Relaxed structures from a DFT study of interstitial H near the interface of Si3N4 on Si(001)

They can include metastable forms and reference structures, such as a clean host or a free molecule. Learned potentials proposed many of the starting structures, and made any amorphous part.

A periodic cell (H19N72Si163, net moment 1 μB), relaxed in r2SCAN:
254
Lattice="11.5491 0 0 0 11.5491 0 0.5542 0.4135 28.1478" pbc="T T T"
H 7.263 2.559 0.014
Si 6.569 8.957 0.041
N 6.898 3.524 0.052
N 11.418 5.026 0.103
N 6.547 10.645 0.11
H 0.108 5.998 0.26
N 4.061 3.708 0.39
N 4.164 0.26 0.564
Si 9.71 0.459 0.801
Si 9.931 4.561 0.991
Si 9.721 8.472 0.972
Si 2.363 3.454 1.201
Si 2.55 11.521 1.235
Si 5.753 3.802 1.299
Si 2.822 7.751 1.31
Si 5.65 11.419 1.412
Si 5.205 7.853 1.531
Si 9.973 2.368 2.222
Si 2.163 5.695 2.34
Si 9.776 6.398 2.372
Si 5.874 5.846 2.521
Si 9.634 10.21 2.482
Si 6.013 1.895 2.618
Si 2.163 9.645 2.578
Si 2.249 1.781 2.733
Si 5.718 9.684 2.93
Si 8.058 2.153 3.746
Si 0.191 6.038 3.691
Si 0.184 2.131 3.811
Si 7.884 6.041 3.77
Si 0.099 9.88 3.769
Si 3.97 5.781 3.906
Si 7.83 9.845 3.95
Si 4.141 1.938 4.062
Si 3.841 9.733 4.221
Si 0.19 4.102 5.116
Si 7.934 4.075 5.127
Si 0.181 7.915 5.138
Si 0.162 0.207 5.215
Si 7.901 0.258 5.24
Si 7.853 7.883 5.242
Si 4.047 3.93 5.315
Si 3.951 7.708 5.339
Si 4.005 0.121 5.496
Si 9.835 4.057 6.525
Si 9.816 7.849 6.549
Si 9.81 0.168 6.618
Si 2.064 4.026 6.577
Si 6.024 4.032 6.571
Si 2.019 7.841 6.628
Si 5.937 7.837 6.609
Si 2.015 0.193 6.698
Si 6.012 0.184 6.689
Si 9.817 2.146 7.92
Si 9.816 5.947 7.94
Si 2.047 2.145 7.993
Si 5.978 2.144 7.985
Si 2.057 5.927 7.971
Si 5.969 5.93 7.966
Si 2.068 9.762 7.985
Si 5.974 9.755 7.979
Si 9.807 9.756 7.954
Si 4.013 2.147 9.304
Si 7.914 2.149 9.319
Si 7.89 5.947 9.317
Si 11.712 5.93 9.344
Si 4.011 5.951 9.295
Si 7.885 9.734 9.344
Si 4.021 9.767 9.313
Si 11.691 2.145 9.354
Si 11.715 9.74 9.358
Si 4.021 0.178 10.604
Si 7.894 0.18 10.605
Si 11.717 0.17 10.633
Si 4.003 4.064 10.689
Si 7.883 4.063 10.72
Si 11.719 4.057 10.746
Si 4.016 7.841 10.708
Si 7.871 7.816 10.747
Si 11.727 7.815 10.754
Si 5.955 0.217 11.926
Si 2.106 0.199 11.962
Si 5.919 4.082 12.048
Si 9.799 11.67 11.971
Si 2.113 4.077 12.101
Si 9.8 4.068 12.094
Si 2.119 7.828 12.126
Si 5.918 7.823 12.106
Si 9.796 7.782 12.111
Si 5.884 2.122 13.315
Si 9.807 2.057 13.27
Si 2.077 9.851 13.335
Si 5.98 9.865 13.28
Si 2.147 2.099 13.355
Si 9.797 9.756 13.357
Si 2.141 5.93 13.604
Si 5.882 5.908 13.564
Si 9.805 5.917 13.595
Si 7.855 2.016 14.533
Si 11.729 2.021 14.597
Si 4.05 10.019 14.577
Si 7.865 9.735 14.681
Si 11.71 9.778 14.718
Si 4.027 2.189 14.793
Si 7.812 5.843 14.922
Si 11.763 5.925 14.991
Si 4.026 5.925 15.12
Si 7.851 11.715 15.927
Si 4.124 8.218 15.979
Si 11.644 11.723 16.025
Si 4.014 0.278 16.13
Si 7.871 3.742 16.077
Si 11.721 3.791 16.098
Si 7.771 7.863 16.15
Si 11.842 7.978 16.25
Si 3.999 3.805 16.568
H 9.607 9.789 17.152
Si 9.684 0.68 17.285
Si 9.801 3.151 17.279
Si 9.741 8.299 17.308
Si 2.36 8.683 17.398
Si 6.03 11.698 17.388
Si 1.995 11.788 17.402
Si 5.911 8.531 17.47
Si 6.174 3.219 17.635
Si 1.814 3.31 17.728
N 6.075 10.133 18.191
N 2.113 10.249 18.269
N 1.631 1.642 18.487
N 6.285 1.55 18.455
N 2.775 7.442 18.56
H 6.384 6.661 18.8
N 5.666 7.38 18.755
N 9.813 3.998 18.873
N 6.657 4.337 18.943
N 1.345 4.529 18.941
H 11.584 7.181 18.912
H 6.819 10.097 18.899
N 4.027 5.106 19.443
Si 4.186 6.84 19.409
Si 9.928 11.158 19.399
Si 1.357 7.337 19.546
N 11.131 9.892 19.45
Si 9.824 8.713 19.611
Si 8.234 4.069 19.664
Si 11.338 4.252 19.753
Si 1.244 10.15 19.794
Si 0.784 1.369 20.047
N 8.748 10.078 20.122
N 10.671 0.87 20.234
Si 6.424 1.687 20.207
Si 5.38 4.304 20.183
Si 2.477 4.898 20.26
H 10.05 1.657 20.391
N 7.831 2.621 20.613
N 1.63 8.736 20.563
N 5.112 2.708 20.696
N 0.509 2.928 20.656
N 1.752 6.335 20.824
N 1.591 11.537 20.813
H 4.003 10.243 20.871
N 9.302 7.763 20.99
H 6.139 8.674 21.021
N 8.397 5.051 21.083
N 4.164 7.177 21.191
N 10.958 5.071 21.268
N 5.998 0.563 21.501
Si 2.585 7.727 21.531
H 6.524 5.796 21.6
Si 8.354 9.218 21.594
N 5.791 5.101 21.669
Si 9.6 6.151 21.676
N 6.626 9.216 21.735
N 3.096 4.378 21.815
N 3.993 10.395 21.882
Si 11.252 3.491 22.038
Si 8.302 3.592 21.988
Si 4.889 1.795 22.143
Si 4.293 5.706 22.203
Si 2.656 11.472 22.223
Si 5.707 10.572 22.281
N 3.176 1.575 22.362
N 9.788 2.784 22.382
H 11.596 8.748 22.457
Si 2.507 3.106 22.825
H 11.029 11.572 22.793
N 11.312 7.977 23.05
N 2.421 8.076 23.12
N 0.825 3.043 23.213
N 8.966 9.541 23.23
N 9.29 6.418 23.416
N 7.991 3.809 23.706
N 5.442 2.032 23.81
Si 9.82 8.088 23.824
N 2.107 10.837 23.807
N 10.898 11.524 23.804
N 8.226 0.944 23.85
Si 9.108 2.414 23.897
N 4.225 5.945 23.916
Si 1.107 7.436 23.931
N 6.056 10.822 23.996
N 1.356 5.791 24.087
H 4.452 7.934 24.21
Si 9.233 11.08 24.171
Si 2.676 9.246 24.317
Si 6.593 0.88 24.432
N 3.083 3.529 24.37
H 0.591 5.273 24.507
Si 8.398 5.326 24.472
Si 2.823 5.202 24.726
N 4.311 8.816 24.693
Si 11.985 2.74 24.832
Si 0.804 11.535 24.766
N 7.047 6.301 24.895
Si 5.505 5.64 25.004
N 10.279 2.503 25.07
Si 4.467 2.792 25.051
N 1.413 8.432 25.331
Si 5.564 9.77 25.279
N 1.304 1.485 25.523
N 10.102 8.396 25.551
N 5.241 4.138 25.785
N 11.944 4.083 25.895
N 8.813 10.839 25.85
N 9.116 4.881 26.007
N 11.892 10.716 26.142
N 6.579 1.011 26.178
Si 10.305 3.714 26.246
N 3.939 1.76 26.338
N 6.985 8.84 26.278
Si 11.668 9.037 26.26
Si 8.826 9.227 26.351
N 2.808 5.337 26.48
Si 6.78 7.079 26.45
N 4.74 10.581 26.507
N 5.2 6.515 26.592
Si 2.301 1.709 26.934
Si 5.046 0.625 26.992
Si 4.427 5.075 27.022
H 4.033 10.038 26.985
Si 8.006 11.942 27.024
Si 1.406 4.574 27.152
H 10.262 3.253 27.631
Si 8.611 5.091 27.68
N 7.8 6.581 27.692
Si 11.996 11.075 27.823
N 9.032 1.334 27.898
N 2.043 3.179 27.933
H 2.982 8.337 28.028
N 11.606 9.248 28.024
N 2.044 11.88 27.986
H 4.74 3.188 28.106
H 8.381 7.314 28.089
N 8.846 9.006 28.06

A periodic cell (H19N72Si163, charge -1), relaxed in r2SCAN:
254
Lattice="11.5491 0 0 0 11.5491 0 0.5542 0.4135 28.1478" pbc="T T T"
N 11.408 5.055 0.096
Si 6.548 8.942 0.078
N 6.545 10.635 0.13
H 0.145 6.005 0.301
N 4.005 3.985 0.443
N 4.116 0.055 0.645
Si 9.719 0.453 0.816
Si 5.553 3.177 0.771
Si 9.93 4.592 0.989
Si 9.711 8.464 0.985
Si 2.47 3.481 1.15
Si 2.511 11.469 1.276
Si 2.861 7.713 1.354
Si 5.629 11.337 1.471
Si 5.266 7.738 1.605
Si 9.966 2.383 2.218
Si 5.92 5.615 2.401
Si 2.151 5.663 2.372
Si 9.756 6.4 2.411
Si 9.628 10.2 2.504
Si 6.001 1.85 2.609
Si 2.143 9.601 2.613
Si 2.271 1.803 2.699
Si 5.732 9.601 2.954
Si 8.038 2.178 3.731
Si 0.191 6.057 3.709
Si 0.205 2.154 3.789
Si 7.814 6.074 3.763
Si 0.088 9.863 3.798
Si 4.047 5.763 3.854
Si 7.828 9.843 3.983
Si 4.143 1.935 4.061
Si 3.845 9.72 4.232
Si 0.181 4.111 5.119
Si 7.927 4.106 5.113
Si 0.165 0.225 5.198
Si 7.897 0.28 5.231
Si 0.163 7.913 5.17
Si 4.051 3.939 5.296
Si 3.951 7.676 5.315
Si 7.866 7.879 5.264
Si 4.005 0.119 5.493
Si 9.821 4.062 6.521
Si 9.81 0.183 6.61
Si 2.068 4.035 6.563
Si 6.021 4.031 6.562
Si 2.031 7.842 6.622
Si 5.93 7.841 6.604
Si 9.81 7.857 6.58
Si 2.015 0.2 6.693
Si 6.012 0.19 6.689
Si 9.812 2.156 7.924
Si 2.04 2.156 7.987
Si 5.977 2.151 7.985
Si 2.053 5.93 7.969
Si 5.966 5.932 7.963
Si 9.811 5.944 7.953
Si 2.066 9.766 7.982
Si 5.97 9.758 7.979
Si 9.81 9.772 7.965
Si 4.007 2.157 9.3
Si 7.908 2.152 9.324
Si 7.882 5.948 9.322
Si 11.711 5.932 9.35
Si 4.008 5.957 9.293
Si 7.882 9.743 9.347
Si 4.019 9.779 9.312
Si 11.688 2.154 9.355
Si 11.719 9.75 9.365
Si 4.015 0.189 10.602
Si 7.889 0.186 10.611
Si 11.716 0.181 10.636
Si 3.997 4.072 10.688
Si 7.878 4.067 10.725
Si 4.013 7.849 10.704
Si 7.87 7.821 10.746
Si 11.715 4.061 10.753
Si 11.725 7.819 10.756
Si 5.947 0.227 11.93
Si 2.104 0.209 11.967
Si 9.797 11.675 11.975
Si 2.111 4.082 12.107
Si 5.911 4.087 12.052
Si 9.795 4.073 12.101
Si 2.118 7.835 12.129
Si 5.915 7.832 12.107
Si 9.794 7.787 12.117
Si 5.88 2.129 13.322
Si 9.804 2.061 13.277
Si 2.073 9.86 13.338
Si 5.973 9.874 13.285
Si 2.146 2.106 13.364
Si 9.794 9.761 13.363
Si 2.14 5.935 13.61
Si 5.879 5.916 13.568
Si 9.8 5.921 13.602
Si 7.851 2.023 14.538
Si 11.727 2.027 14.603
Si 4.045 10.025 14.582
Si 7.859 9.743 14.685
Si 11.707 9.783 14.722
Si 4.025 2.196 14.802
Si 7.808 5.849 14.929
Si 11.762 5.929 14.996
Si 4.025 5.931 15.125
Si 7.848 11.723 15.934
Si 4.12 8.226 15.986
Si 11.642 11.729 16.03
Si 4.013 0.284 16.137
Si 7.867 3.745 16.086
Si 11.72 3.795 16.106
Si 7.769 7.871 16.156
Si 11.84 7.983 16.254
Si 3.997 3.81 16.583
H 9.614 9.795 17.131
Si 9.683 0.684 17.293
Si 9.799 3.158 17.29
Si 9.741 8.307 17.313
Si 2.358 8.684 17.409
Si 6.029 11.705 17.401
Si 1.992 11.792 17.411
Si 5.908 8.534 17.477
Si 6.173 3.222 17.654
Si 1.811 3.315 17.742
N 6.075 10.136 18.194
N 2.113 10.252 18.271
N 1.63 1.646 18.491
N 6.281 1.555 18.466
N 2.771 7.439 18.56
H 6.381 6.669 18.814
N 5.657 7.379 18.752
N 9.811 4.002 18.878
N 1.343 4.533 18.948
H 11.587 7.188 18.915
H 6.81 10.101 18.912
N 6.654 4.341 18.951
N 4.023 5.104 19.446
Si 4.18 6.838 19.421
N 11.134 9.899 19.446
Si 9.93 11.164 19.41
Si 1.357 7.339 19.557
Si 9.823 8.723 19.617
Si 8.232 4.071 19.677
Si 11.337 4.254 19.767
Si 1.247 10.156 19.805
Si 0.787 1.373 20.062
N 8.749 10.086 20.124
N 10.673 0.877 20.235
Si 6.421 1.691 20.229
Si 5.376 4.307 20.199
Si 2.475 4.897 20.277
H 10.053 1.656 20.431
N 7.832 2.625 20.619
N 1.636 8.739 20.562
N 5.113 2.712 20.713
N 0.513 2.932 20.664
N 1.752 6.338 20.832
N 1.596 11.541 20.818
H 4.01 10.274 20.87
N 9.3 7.767 20.98
H 6.138 8.675 21.026
N 8.401 5.054 21.087
N 4.161 7.179 21.193
N 10.959 5.074 21.273
N 5.997 0.567 21.512
Si 2.586 7.735 21.547
H 6.523 5.805 21.614
Si 8.355 9.223 21.605
N 5.788 5.112 21.672
Si 9.602 6.16 21.683
N 6.629 9.223 21.731
N 3.098 4.375 21.822
N 3.994 10.399 21.884
Si 8.309 3.596 22.001
Si 11.258 3.493 22.055
Si 4.894 1.801 22.174
Si 4.29 5.709 22.222
Si 2.66 11.475 22.244
Si 5.707 10.573 22.298
N 3.178 1.578 22.369
N 9.793 2.78 22.381
H 11.602 8.795 22.519
Si 2.514 3.107 22.85
H 11.034 11.578 22.812
N 11.312 7.983 23.052
N 2.418 8.087 23.131
N 0.829 3.037 23.224
N 8.974 9.546 23.228
N 9.29 6.432 23.407
N 8.004 3.817 23.71
N 8.231 0.945 23.849
N 5.442 2.036 23.833
Si 9.822 8.092 23.838
N 2.1 10.841 23.816
N 10.899 11.526 23.821
Si 9.112 2.416 23.907
N 4.215 5.95 23.919
Si 1.106 7.435 23.941
N 6.062 10.823 23.996
N 1.354 5.788 24.078
Si 9.234 11.083 24.187
H 4.442 7.936 24.286
Si 2.671 9.253 24.34
Si 6.597 0.878 24.449
N 3.086 3.528 24.389
H 0.595 5.279 24.525
Si 8.402 5.343 24.479
Si 2.819 5.206 24.747
N 4.303 8.845 24.716
Si 0.804 11.542 24.79
Si 11.995 2.741 24.853
N 7.043 6.305 24.878
Si 5.496 5.648 25.019
N 10.284 2.521 25.073
Si 4.469 2.798 25.102
N 1.402 8.433 25.337
Si 5.559 9.801 25.308
N 1.304 1.485 25.547
N 10.094 8.398 25.56
N 5.229 4.159 25.805
N 11.958 4.089 25.902
N 8.817 10.831 25.857
N 9.166 4.946 25.988
N 6.606 0.996 26.175
Si 10.314 3.75 26.237
N 11.889 10.712 26.158
N 6.98 8.851 26.281
Si 11.658 9.035 26.276
N 3.933 1.747 26.363
Si 6.764 7.094 26.435
Si 8.811 9.223 26.368
N 2.793 5.366 26.481
N 5.182 6.552 26.546
N 4.758 10.641 26.517
Si 2.308 1.715 26.97
H 4.078 10.092 27.027
Si 8.006 11.926 27.041
Si 5.081 0.684 27.081
Si 4.416 5.114 27.067
Si 1.412 4.585 27.169
H 10.235 3.277 27.616
Si 8.618 5.119 27.67
N 7.798 6.596 27.66
Si 11.991 11.071 27.84
N 9.059 1.303 27.896
H 7.963 2.952 27.872
N 2.032 3.187 27.951
N 7.542 3.881 28.036
N 11.598 9.243 28.039
N 2.02 11.88 28.016
H 5.792 2.355 28.077
H 8.347 7.325 28.102
H 3.024 8.327 28.075
N 8.84 9.009 28.078

A periodic cell (H19N72Si163, charge -1), relaxed in r2SCAN:
254
Lattice="11.5491 0 0 0 11.5491 0 0.5542 0.4135 28.1478" pbc="T T T"
H 7.173 2.587 0.029
N 6.867 3.565 0.053
N 11.428 4.947 0.119
Si 6.577 8.936 0.056
N 6.579 10.622 0.117
N 4.037 4.274 0.518
H 3.875 1.964 0.607
N 4.126 11.46 0.558
H 0.407 5.626 0.662
Si 9.715 0.451 0.8
Si 2.862 2.991 0.875
Si 9.931 4.547 0.989
Si 9.731 8.447 0.978
Si 5.645 3.936 1.219
Si 2.506 11.477 1.244
Si 2.789 7.762 1.436
Si 5.63 11.374 1.406
Si 5.191 7.875 1.572
Si 9.904 2.373 2.231
Si 2.142 5.708 2.422
Si 9.806 6.394 2.391
Si 5.893 1.967 2.516
Si 9.629 10.201 2.484
Si 5.889 5.881 2.566
Si 2.129 9.67 2.628
Si 2.165 1.862 2.692
Si 5.738 9.697 2.965
Si 7.949 2.178 3.699
Si 0.136 2.21 3.803
Si 7.895 6.088 3.788
Si 0.223 6.164 3.754
Si 11.622 9.923 3.812
Si 3.948 5.863 3.929
Si 4.067 1.98 4.024
Si 7.837 9.868 3.978
Si 3.84 9.787 4.234
Si 7.905 4.099 5.111
Si 0.161 4.182 5.114
Si 0.132 0.282 5.209
Si 7.865 0.305 5.228
Si 0.115 7.989 5.211
Si 4.023 3.977 5.291
Si 7.854 7.914 5.273
Si 3.956 7.761 5.357
Si 3.984 0.183 5.489
Si 9.806 4.095 6.517
Si 9.779 0.227 6.615
Si 2.044 4.068 6.563
Si 5.994 4.061 6.557
Si 2.007 7.894 6.631
Si 5.928 7.888 6.63
Si 9.78 7.915 6.615
Si 1.992 0.243 6.692
Si 5.988 0.225 6.689
Si 9.792 2.194 7.929
Si 2.022 2.192 7.991
Si 5.964 2.184 7.986
Si 2.037 5.967 7.963
Si 5.95 5.961 7.964
Si 9.786 5.978 7.953
Si 2.049 9.81 7.988
Si 5.96 9.803 7.995
Si 9.771 9.825 7.988
Si 3.992 2.184 9.299
Si 7.892 2.185 9.329
Si 3.99 5.983 9.291
Si 7.863 5.975 9.326
Si 11.694 5.958 9.344
Si 4.002 9.808 9.317
Si 11.671 2.182 9.357
Si 7.858 9.789 9.374
Si 11.697 9.784 9.365
Si 4.003 0.217 10.605
Si 7.873 0.226 10.628
Si 11.701 0.209 10.639
Si 3.984 4.097 10.687
Si 7.863 4.096 10.73
Si 7.851 7.849 10.749
Si 11.708 7.845 10.75
Si 3.998 7.873 10.703
Si 11.701 4.089 10.752
Si 5.931 0.252 11.938
Si 2.09 0.229 11.966
Si 9.785 11.698 11.98
Si 2.098 4.1 12.105
Si 5.897 4.106 12.053
Si 9.783 4.093 12.101
Si 9.779 7.805 12.113
Si 2.102 7.852 12.125
Si 5.899 7.851 12.108
Si 9.795 2.081 13.278
Si 5.867 2.15 13.327
Si 2.06 9.875 13.334
Si 5.963 9.892 13.283
Si 2.135 2.123 13.362
Si 9.783 9.778 13.359
Si 5.867 5.932 13.568
Si 9.789 5.938 13.601
Si 2.128 5.95 13.607
Si 7.842 2.034 14.537
Si 11.717 2.035 14.601
Si 4.033 10.033 14.576
Si 7.85 9.752 14.681
Si 11.696 9.79 14.718
Si 4.013 2.207 14.802
Si 7.798 5.859 14.926
Si 11.751 5.936 14.993
Si 4.014 5.938 15.121
Si 7.842 11.73 15.928
Si 4.114 8.23 15.976
Si 11.634 11.733 16.027
Si 4.006 0.288 16.13
Si 7.864 3.753 16.084
Si 11.714 3.8 16.102
Si 7.762 7.878 16.15
Si 11.831 7.988 16.248
Si 3.991 3.814 16.582
H 9.602 9.796 17.14
Si 9.675 0.683 17.293
Si 9.795 3.158 17.285
Si 9.733 8.307 17.311
Si 2.353 8.677 17.399
Si 6.022 11.705 17.392
Si 1.988 11.785 17.402
Si 5.899 8.534 17.469
Si 6.171 3.222 17.647
Si 1.808 3.307 17.732
N 6.066 10.137 18.189
N 2.11 10.244 18.26
N 1.629 1.638 18.482
N 6.277 1.553 18.456
N 2.768 7.422 18.542
N 5.65 7.371 18.737
H 6.383 6.67 18.806
N 9.812 3.997 18.875
N 6.657 4.334 18.949
N 1.341 4.52 18.939
H 11.581 7.166 18.898
H 6.803 10.1 18.905
N 4.022 5.086 19.437
Si 4.177 6.821 19.406
N 11.133 9.884 19.439
Si 9.928 11.149 19.408
Si 1.353 7.317 19.537
Si 9.824 8.706 19.618
Si 8.234 4.061 19.674
Si 11.338 4.24 19.761
Si 1.246 10.14 19.794
Si 0.79 1.36 20.052
N 8.754 10.069 20.131
N 10.677 0.862 20.229
Si 6.423 1.681 20.217
Si 5.379 4.296 20.192
Si 2.475 4.874 20.269
H 10.058 1.643 20.42
N 1.632 8.718 20.544
N 7.839 2.607 20.607
N 5.117 2.701 20.706
N 0.516 2.918 20.656
N 1.749 6.317 20.813
H 4.024 10.275 20.833
N 1.6 11.528 20.805
N 9.301 7.744 20.982
H 6.138 8.651 21.023
N 8.404 5.034 21.091
N 4.158 7.158 21.178
N 10.962 5.056 21.27
N 6.006 0.556 21.501
Si 2.581 7.709 21.524
H 6.522 5.793 21.61
Si 8.357 9.197 21.605
N 5.789 5.098 21.666
Si 9.608 6.137 21.686
N 6.629 9.203 21.725
N 3.096 4.354 21.817
N 4.003 10.384 21.849
Si 11.266 3.476 22.048
Si 8.318 3.568 21.993
Si 4.907 1.792 22.17
Si 4.286 5.687 22.211
Si 2.672 11.455 22.223
Si 5.71 10.56 22.275
N 3.192 1.558 22.373
N 9.803 2.754 22.373
H 11.606 8.768 22.52
H 11.018 11.546 22.769
Si 2.522 3.087 22.856
N 11.315 7.954 23.049
N 2.412 8.041 23.108
N 0.835 3.028 23.218
N 8.967 9.509 23.235
N 9.306 6.393 23.418
N 8.011 3.778 23.702
N 5.472 2.043 23.823
Si 9.83 8.059 23.84
N 2.111 10.793 23.78
N 10.897 11.489 23.779
N 8.236 0.919 23.85
Si 9.124 2.384 23.898
N 4.216 5.914 23.906
Si 1.109 7.401 23.937
N 6.065 10.812 23.977
N 1.347 5.755 24.085
H 4.473 7.891 24.12
Si 9.239 11.055 24.177
Si 2.698 9.21 24.305
Si 6.6 0.863 24.443
N 3.092 3.503 24.4
Si 8.408 5.294 24.475
H 0.595 5.254 24.553
N 4.351 8.784 24.584
Si 0.803 11.489 24.739
Si 11.999 2.713 24.841
Si 2.82 5.186 24.756
N 7.053 6.258 24.863
Si 5.494 5.624 25.01
N 10.291 2.481 25.069
Si 4.49 2.781 25.103
Si 5.595 9.712 25.233
N 1.431 8.409 25.324
N 1.315 1.43 25.47
N 10.116 8.368 25.557
N 5.202 4.159 25.843
N 11.96 4.039 25.924
N 8.842 10.819 25.854
N 9.131 4.858 26.004
N 11.888 10.684 26.122
N 6.587 0.95 26.185
N 7.022 8.823 26.241
N 3.972 1.611 26.264
Si 10.315 3.688 26.257
Si 11.687 9.005 26.269
Si 6.789 7.075 26.402
Si 8.843 9.206 26.357
N 2.784 5.394 26.483
N 5.187 6.596 26.492
N 4.748 10.47 26.461
Si 2.345 1.62 26.855
Si 5.049 0.5 26.989
H 4.164 9.874 27.034
Si 8.022 11.918 27.03
Si 4.407 5.205 27.079
Si 1.451 4.522 27.175
H 10.249 3.234 27.641
Si 8.605 5.086 27.674
N 7.794 6.576 27.655
N 2.193 3.099 27.777
Si 11.993 11.057 27.806
N 9.046 1.323 27.89
N 11.605 9.243 28.026
N 2.033 11.837 27.962
H 8.364 7.31 28.066
H 2.984 8.358 28.142
N 8.854 8.98 28.066
